Relaxed structures: Fm-3m MgO(100) on F-43m InSb(110)

10 cells of MgO(100) on 3 of InSb(110), with [01-3] along [001]; the film is strained by +4.6% and −1.4% in the plane and −0.6% along its normal. The learned potential PET-MAD placed the film on the substrate, for up to three pairs of terminations. DFT then relaxed up to 6 Å on each side of the interface, with the rest of the substrate held and the rest of the film rigid, and the same atoms of each slab alone.

The interface (30 In, 90 Mg, 90 O and 30 Sb atoms), relaxed in r2SCAN+rVV10:
240
Lattice="0 6.5275 0 -13.847 0 0 0 0 56" pbc="T T F"
Sb -9.231 5.098 7.49
Sb -4.616 5.098 7.49
Sb 0 5.098 7.49
In -11.542 3.734 8.307
In -6.926 3.734 8.307
In -2.311 3.734 8.307
In -13.841 6.472 9.991
In -9.225 6.472 9.991
In -4.609 6.472 9.991
Sb -11.533 1.583 10.085
Sb -6.917 1.583 10.085
Sb -2.302 1.583 10.085
In -11.539 3.264 12.36
In -6.923 3.264 12.36
In -2.308 3.264 12.36
Sb -9.231 4.896 12.36
Sb -4.616 4.896 12.36
Sb 0 4.896 12.36
In -9.231 0 14.667
In -4.616 0 14.667
In 0 0 14.667
Sb -11.539 1.632 14.667
Sb -6.923 1.632 14.667
Sb -2.308 1.632 14.667
In -11.539 3.264 16.975
In -6.923 3.264 16.975
In -2.308 3.264 16.975
Sb -9.231 4.896 16.975
Sb -4.616 4.896 16.975
Sb 0 4.896 16.975
In -9.231 0 19.283
In -4.616 0 19.283
In 0 0 19.283
Sb -11.539 1.632 19.283
Sb -6.923 1.632 19.283
Sb -2.308 1.632 19.283
In -11.539 3.264 21.591
In -6.923 3.264 21.591
In -2.308 3.264 21.591
Sb -9.231 4.896 21.591
Sb -4.616 4.896 21.591
Sb 0 4.896 21.591
In -9.231 0 23.899
In -4.616 0 23.899
In 0 0 23.899
Sb -11.539 1.632 23.899
Sb -6.923 1.632 23.899
Sb -2.308 1.632 23.899
Sb -9.24 4.814 26.156
Sb -0.019 4.85 26.187
Sb -4.624 4.886 26.213
In -11.568 3.195 26.266
In -6.904 3.195 26.273
In -2.336 3.206 26.267
In -9.252 0.406 27.968
In -0.007 0.482 27.972
In -4.638 0.444 28.109
Sb -11.531 1.852 28.766
Sb -6.987 1.851 28.771
Sb -2.304 1.875 28.772
O -0.801 0.648 31.838
O -9.116 4.579 31.831
O -2.196 4.579 31.849
O -11.885 5.877 31.842
O -4.96 5.883 31.803
Mg -9.813 0.003 31.911
Mg -2.88 0.004 31.888
O -7.736 0.651 31.856
Mg -12.581 1.311 31.885
Mg -5.654 1.32 31.894
O -10.483 1.959 31.875
O -3.595 1.958 31.866
Mg -8.42 2.618 31.884
Mg -1.499 2.622 31.861
O -13.273 3.27 31.855
O -6.339 3.279 31.877
Mg -11.196 3.916 31.874
Mg -4.268 3.919 31.889
Mg -7.042 5.224 31.888
Mg -0.115 5.219 31.899
Mg -0.808 0.659 33.949
O -1.502 2.613 33.948
Mg -13.272 3.266 33.95
Mg -2.193 4.571 33.949
O -9.809 0 33.963
O -2.887 0.003 33.953
Mg -7.731 0.658 33.956
O -12.579 1.307 33.955
O -5.655 1.305 33.958
Mg -10.499 1.964 33.957
Mg -3.576 1.964 33.952
O -8.421 2.618 33.958
Mg -6.346 3.27 33.956
O -11.192 3.922 33.953
O -4.268 3.928 33.956
Mg -9.117 4.571 33.952
O -7.036 5.231 33.956
O -0.116 5.227 33.958
Mg -11.887 5.877 33.952
Mg -4.961 5.881 33.951
Mg -9.809 0.003 36.04
Mg -2.885 0.004 36.037
O -7.732 0.658 36.037
O -0.809 0.657 36.034
Mg -12.579 1.309 36.037
Mg -5.654 1.31 36.039
O -10.501 1.963 36.036
O -3.577 1.963 36.034
Mg -8.423 2.616 36.039
Mg -1.5 2.615 36.036
O -13.271 3.267 36.034
O -6.345 3.269 36.036
Mg -11.194 3.921 36.037
Mg -4.269 3.922 36.038
O -9.115 4.573 36.036
O -2.192 4.573 36.034
Mg -7.039 5.227 36.039
Mg -0.117 5.226 36.038
O -11.887 5.878 36.035
O -4.961 5.88 36.035
O -9.809 0.004 38.119
O -2.885 0.004 38.119
Mg -7.731 0.657 38.119
Mg -0.808 0.657 38.119
O -12.578 1.31 38.119
O -5.654 1.31 38.119
Mg -10.501 1.963 38.119
Mg -3.577 1.963 38.119
O -8.424 2.615 38.119
O -1.5 2.615 38.119
Mg -13.27 3.268 38.119
Mg -6.347 3.268 38.119
O -11.193 3.921 38.119
O -4.27 3.921 38.119
Mg -9.116 4.574 38.119
Mg -2.193 4.574 38.119
O -7.039 5.226 38.119
O -0.116 5.226 38.119
Mg -11.886 5.879 38.119
Mg -4.962 5.879 38.119
Mg -9.809 0.004 40.198
Mg -2.885 0.004 40.198
O -7.731 0.657 40.198
O -0.808 0.657 40.198
Mg -12.578 1.31 40.198
Mg -5.654 1.31 40.198
O -10.501 1.963 40.198
O -3.577 1.963 40.198
Mg -8.424 2.615 40.198
Mg -1.5 2.615 40.198
O -13.27 3.268 40.198
O -6.347 3.268 40.198
Mg -11.193 3.921 40.198
Mg -4.27 3.921 40.198
O -9.116 4.574 40.198
O -2.193 4.574 40.198
Mg -7.039 5.226 40.198
Mg -0.116 5.226 40.198
O -11.886 5.879 40.198
O -4.962 5.879 40.198
O -9.809 0.004 42.277
O -2.885 0.004 42.277
Mg -7.731 0.657 42.277
Mg -0.808 0.657 42.277
O -12.578 1.31 42.277
O -5.654 1.31 42.277
Mg -10.501 1.963 42.277
Mg -3.577 1.963 42.277
O -8.424 2.615 42.277
O -1.5 2.615 42.277
Mg -13.27 3.268 42.277
Mg -6.347 3.268 42.277
O -11.193 3.921 42.277
O -4.27 3.921 42.277
Mg -9.116 4.574 42.277
Mg -2.193 4.574 42.277
O -7.039 5.226 42.277
O -0.116 5.226 42.277
Mg -11.886 5.879 42.277
Mg -4.962 5.879 42.277
O -7.733 0.657 44.343
O -0.809 0.657 44.343
O -10.502 1.962 44.343
O -3.579 1.962 44.343
O -13.272 3.268 44.343
O -6.348 3.268 44.343
O -9.118 4.573 44.343
O -2.194 4.573 44.343
O -11.887 5.879 44.343
O -4.963 5.879 44.343
Mg -9.812 0.003 44.358
Mg -2.888 0.003 44.358
Mg -12.581 1.309 44.358
Mg -5.657 1.309 44.358
Mg -8.427 2.614 44.358
Mg -1.503 2.614 44.358
Mg -11.196 3.92 44.358
Mg -4.273 3.92 44.358
Mg -7.042 5.225 44.358
Mg -0.119 5.225 44.358
O -9.811 0.004 46.419
O -2.888 0.004 46.419
Mg -7.729 0.658 46.437
Mg -0.805 0.658 46.437
O -12.581 1.31 46.419
O -5.657 1.31 46.419
Mg -10.498 1.964 46.437
Mg -3.575 1.964 46.437
O -8.427 2.615 46.419
O -1.503 2.615 46.419
Mg -13.268 3.269 46.437
Mg -6.344 3.269 46.437
O -11.196 3.921 46.419
O -4.272 3.921 46.419
Mg -9.114 4.575 46.437
Mg -2.19 4.575 46.437
O -7.042 5.226 46.419
O -0.118 5.226 46.419
Mg -11.883 5.88 46.437
Mg -4.959 5.88 46.437
Mg -9.807 0.005 48.508
Mg -2.884 0.005 48.508
O -7.732 0.658 48.528
O -0.808 0.658 48.528
Mg -12.577 1.31 48.508
Mg -5.653 1.31 48.508
O -10.501 1.963 48.528
O -3.578 1.963 48.528
Mg -8.423 2.616 48.508
Mg -1.499 2.616 48.508
O -13.271 3.269 48.528
O -6.347 3.269 48.528
Mg -11.192 3.922 48.508
Mg -4.269 3.922 48.508
O -9.117 4.574 48.528
O -2.193 4.574 48.528
Mg -7.038 5.227 48.508
Mg -0.115 5.227 48.508
O -11.886 5.88 48.528
O -4.963 5.88 48.528

The strained slab of Fm-3m MgO(100) alone (90 Mg and 90 O atoms), relaxed in r2SCAN+rVV10:
180
Lattice="0 6.5275 0 -13.847 0 0 0 0 30.24" pbc="T T F"
Mg -9.812 0.002 6.814
Mg -2.889 0.002 6.814
O -7.735 0.654 6.771
O -0.811 0.654 6.771
Mg -12.581 1.307 6.814
Mg -5.658 1.307 6.814
O -10.504 1.96 6.771
O -3.581 1.96 6.771
Mg -8.427 2.613 6.814
Mg -1.504 2.613 6.814
O -13.274 3.265 6.771
O -6.35 3.265 6.771
Mg -11.197 3.918 6.814
Mg -4.273 3.918 6.814
O -9.12 4.571 6.771
O -2.196 4.571 6.771
Mg -7.043 5.224 6.814
Mg -0.119 5.224 6.814
O -11.889 5.876 6.771
O -4.966 5.876 6.771
O -9.812 0.001 8.88
O -2.889 0.001 8.88
Mg -7.735 0.654 8.873
Mg -0.811 0.654 8.873
O -12.581 1.307 8.88
O -5.658 1.307 8.88
Mg -10.504 1.96 8.873
Mg -3.581 1.96 8.873
O -8.427 2.612 8.88
O -1.504 2.612 8.88
Mg -13.274 3.265 8.873
Mg -6.35 3.265 8.873
O -11.197 3.918 8.88
O -4.273 3.918 8.88
Mg -9.12 4.571 8.873
Mg -2.196 4.571 8.873
O -7.043 5.224 8.88
O -0.119 5.224 8.88
Mg -11.889 5.876 8.873
Mg -4.966 5.876 8.873
Mg -9.812 0.001 10.96
Mg -2.889 0.001 10.96
O -7.735 0.654 10.959
O -0.811 0.654 10.959
Mg -12.581 1.307 10.96
Mg -5.658 1.307 10.96
O -10.504 1.96 10.959
O -3.581 1.96 10.959
Mg -8.427 2.612 10.96
Mg -1.504 2.612 10.96
O -13.274 3.265 10.959
O -6.35 3.265 10.959
Mg -11.197 3.918 10.96
Mg -4.273 3.918 10.96
O -9.12 4.571 10.959
O -2.196 4.571 10.959
Mg -7.043 5.223 10.96
Mg -0.119 5.223 10.96
O -11.889 5.876 10.959
O -4.966 5.876 10.959
O -9.812 0.001 13.041
O -2.889 0.001 13.041
Mg -7.735 0.654 13.041
Mg -0.811 0.654 13.041
O -12.581 1.307 13.041
O -5.658 1.307 13.041
Mg -10.504 1.96 13.041
Mg -3.581 1.96 13.041
O -8.427 2.612 13.041
O -1.504 2.612 13.041
Mg -13.274 3.265 13.041
Mg -6.35 3.265 13.041
O -11.197 3.918 13.041
O -4.273 3.918 13.041
Mg -9.12 4.571 13.041
Mg -2.196 4.571 13.041
O -7.043 5.223 13.041
O -0.119 5.223 13.041
Mg -11.889 5.876 13.041
Mg -4.965 5.876 13.041
Mg -9.812 0.001 15.12
Mg -2.889 0.001 15.12
O -7.735 0.654 15.12
O -0.811 0.654 15.12
Mg -12.581 1.307 15.12
Mg -5.658 1.307 15.12
O -10.504 1.96 15.12
O -3.581 1.96 15.12
Mg -8.427 2.612 15.12
Mg -1.504 2.612 15.12
O -13.274 3.265 15.12
O -6.35 3.265 15.12
Mg -11.197 3.918 15.12
Mg -4.273 3.918 15.12
O -9.12 4.571 15.12
O -2.196 4.571 15.12
Mg -7.043 5.223 15.12
Mg -0.119 5.223 15.12
O -11.889 5.876 15.12
O -4.965 5.876 15.12
O -9.812 0.001 17.199
O -2.889 0.001 17.199
Mg -7.735 0.654 17.199
Mg -0.811 0.654 17.199
O -12.581 1.307 17.199
O -5.658 1.307 17.199
Mg -10.504 1.96 17.199
Mg -3.581 1.96 17.199
O -8.427 2.612 17.199
O -1.504 2.612 17.199
Mg -13.274 3.265 17.199
Mg -6.35 3.265 17.199
O -11.197 3.918 17.199
O -4.273 3.918 17.199
Mg -9.12 4.571 17.199
Mg -2.196 4.571 17.199
O -7.043 5.223 17.199
O -0.119 5.223 17.199
Mg -11.889 5.876 17.199
Mg -4.965 5.876 17.199
Mg -9.815 0.001 19.281
Mg -2.891 0.001 19.281
O -7.736 0.654 19.265
O -0.813 0.654 19.265
Mg -12.584 1.306 19.281
Mg -5.661 1.306 19.281
O -10.506 1.959 19.265
O -3.582 1.959 19.265
Mg -8.43 2.611 19.281
Mg -1.507 2.611 19.281
O -13.275 3.265 19.265
O -6.352 3.265 19.265
Mg -11.2 3.917 19.281
Mg -4.276 3.917 19.281
O -9.121 4.57 19.265
O -2.197 4.57 19.265
Mg -7.045 5.222 19.281
Mg -0.122 5.222 19.281
O -11.89 5.876 19.265
O -4.967 5.876 19.265
O -9.815 0.001 21.341
O -2.891 0.001 21.341
O -12.584 1.307 21.341
O -5.661 1.307 21.341
O -8.43 2.612 21.341
O -1.506 2.612 21.341
O -11.199 3.918 21.341
O -4.276 3.918 21.341
O -7.045 5.223 21.341
O -0.122 5.223 21.341
Mg -7.732 0.656 21.36
Mg -0.809 0.656 21.36
Mg -10.502 1.961 21.36
Mg -3.578 1.961 21.36
Mg -13.271 3.267 21.36
Mg -6.348 3.267 21.36
Mg -9.117 4.572 21.36
Mg -2.193 4.572 21.36
Mg -11.886 5.878 21.36
Mg -4.963 5.878 21.36
Mg -9.811 0.002 23.43
Mg -2.887 0.002 23.43
Mg -12.58 1.308 23.43
Mg -5.657 1.308 23.43
Mg -8.426 2.613 23.43
Mg -1.503 2.613 23.43
Mg -11.195 3.919 23.43
Mg -4.272 3.919 23.43
Mg -7.041 5.224 23.43
Mg -0.118 5.224 23.43
O -7.735 0.655 23.45
O -0.812 0.655 23.45
O -10.505 1.96 23.45
O -3.581 1.96 23.45
O -13.274 3.266 23.45
O -6.351 3.266 23.45
O -9.12 4.571 23.45
O -2.196 4.571 23.45
O -11.889 5.877 23.45
O -4.966 5.877 23.45
